Relaxed point defects in Ti5O2 (C2/c)

Each is one defect in a periodic cell, named by the atoms that it adds and removes. Nearby atoms may have rearranged, and its site needn't be the most stable one. Unless it was free, the lattice is the bulk crystal's, which may come from another functional.

One O vacancy (O23Ti60), relaxed in r2SCAN:
83
Lattice="5.0067 -7.7547 5.3968 2.9793 0 -10.784 -5.9585 15.5094 21.5679" pbc="T T T"
Ti 2.644 0.47 -9.476
O 3.743 -1.265 -6.481
Ti 3.851 -0.422 -4.575
Ti 1.118 0.5 -4.048
O 3.003 1.283 -3.771
Ti 4.88 -3.004 -3.515
Ti 2.149 2.998 -2.937
Ti 5.815 -5.597 -2.418
Ti 3.124 0.42 -1.888
O 4.974 -3.856 -1.617
Ti 0.371 4.673 -1.344
O 2.256 -1.254 -1.075
Ti 4.13 -2.154 -0.809
Ti 1.337 2.155 -0.254
Ti 5.09 -4.747 0.257
Ti 2.346 -0.454 0.849
O 4.246 -1.29 1.085
Ti -0.371 5.673 1.347
Ti 3.391 -3.007 1.877
Ti 0.684 3.027 2.397
Ti 4.334 -5.581 2.953
Ti 4.337 -0.406 2.954
Ti 1.652 0.43 3.516
Ti 1.611 5.589 3.519
O 3.483 -3.858 3.778
O 3.507 1.306 3.793
Ti -1.115 9.844 4.044
O 0.764 3.869 4.307
Ti 2.642 -2.154 4.573
Ti 2.64 3.003 4.569
Ti -0.108 2.175 5.144
Ti -0.073 7.332 5.14
Ti 3.605 -4.749 5.655
Ti 3.613 0.423 5.66
Ti 0.87 4.741 6.212
O 2.75 -1.298 6.467
O 2.742 3.859 6.472
Ti -1.862 5.659 6.75
O 0.031 6.444 7.015
Ti 1.898 2.157 7.271
Ti -0.818 8.171 7.833
Ti 2.857 -0.419 8.344
Ti 0.122 5.587 8.915
O 2.009 1.302 9.164
Ti 3.889 -3.078 9.435
Ti -2.6 9.851 9.443
O -0.722 3.867 9.727
O -0.713 9.062 9.709
Ti 1.156 2.994 9.966
Ti -1.565 7.335 10.523
Ti -1.566 12.517 10.533
Ti 2.13 0.411 11.034
Ti 2.1 5.578 11.046
Ti -0.623 4.743 11.603
Ti -0.622 9.917 11.608
O 1.242 3.851 11.859
Ti 3.139 3.075 12.133
O -1.458 6.451 12.403
O -1.469 11.626 12.408
Ti 0.405 2.157 12.704
Ti 0.414 7.33 12.661
Ti -2.31 8.171 13.227
Ti -2.325 13.351 13.221
Ti 1.367 4.745 13.738
Ti -1.365 10.766 14.305
O 0.513 6.468 14.555
O -2.205 9.058 15.102
Ti -0.323 8.182 15.365
Ti -3.059 12.508 15.919
Ti 0.611 5.577 16.428
Ti -2.106 9.915 16.999
O -0.207 9.038 17.272
Ti 1.652 3.083 17.531
O -2.959 11.625 17.797
Ti -1.068 7.327 18.054
Ti -3.82 13.345 18.617
Ti -0.128 4.749 19.131
Ti -2.859 10.773 19.694
O -0.978 6.466 19.955
Ti 0.899 7.265 20.248
Ti -1.817 8.179 20.744
O -1.723 9.038 22.645
Ti -0.585 7.265 25.625
